Relaxed point defects in BaMg2Bi2 (P-3m1)

Each is one defect in a periodic cell, named by the atoms that it adds and removes. Nearby atoms may have rearranged, and its site needn't be the most stable one. Unless it was free, the lattice is the bulk crystal's, which may come from another functional.

One Mg vacancy (Ba12Bi24Mg23, net moment 0.5 μB), relaxed in r2SCAN:
59
Lattice="9.7711 0 -8.299 -4.8856 8.4621 -8.299 9.7711 16.9241 -8.299" pbc="T T T"
Bi 12.213 23.988 -22.684
Mg 14.65 22.576 -21.764
Mg 9.771 19.745 -19.731
Mg 14.655 19.756 -19.744
Bi 12.213 18.346 -18.796
Bi 9.762 22.559 -18.796
Ba 7.326 12.677 -16.602
Ba 4.887 16.905 -16.598
Ba 9.775 16.908 -16.596
Ba 14.672 16.935 -16.598
Ba 7.313 21.16 -16.596
Bi 4.886 11.283 -14.487
Bi 7.323 7.071 -14.388
Bi 9.76 11.276 -14.385
Bi 14.657 11.283 -14.383
Bi 2.454 15.508 -14.385
Bi 7.315 15.499 -14.388
Bi 12.218 15.505 -14.404
Bi 4.876 19.746 -14.404
Bi 9.771 19.745 -14.407
Mg 12.206 9.881 -13.46
Mg 9.765 14.093 -13.465
Mg 14.668 14.106 -13.46
Mg 2.439 18.324 -13.46
Mg 7.323 18.324 -13.474
Mg 12.226 18.335 -13.474
Mg 2.549 9.929 -13.395
Mg 7.227 9.936 -13.395
Mg 4.881 13.983 -13.395
Mg 12.224 7.048 -11.445
Mg 2.424 7.093 -11.419
Mg 7.35 7.097 -11.424
Mg 0.029 11.242 -11.424
Mg 9.745 11.246 -11.419
Mg 2.488 15.509 -11.419
Mg 7.279 15.509 -11.424
Mg 12.205 15.507 -11.445
Bi 4.888 5.648 -10.512
Bi 9.784 5.636 -10.522
Bi 2.45 9.873 -10.489
Bi 7.324 9.878 -10.489
Bi 12.224 9.867 -10.497
Bi 0.005 14.098 -10.512
Bi 4.883 14.097 -10.489
Bi 9.764 14.102 -10.512
Bi 7.327 18.348 -10.522
Ba 9.759 0.01 -8.303
Ba 2.455 4.242 -8.297
Ba 7.343 4.237 -8.303
Ba -0.017 8.47 -8.299
Ba 4.894 8.49 -8.336
Ba 2.463 12.672 -8.336
Ba 7.3 12.687 -8.336
Bi 4.905 2.816 -6.089
Bi 2.448 7.059 -6.105
Mg 4.898 5.641 -5.166
Mg -0.006 5.652 -5.175
Mg 0 2.821 -3.146
Bi 2.432 1.402 -2.223
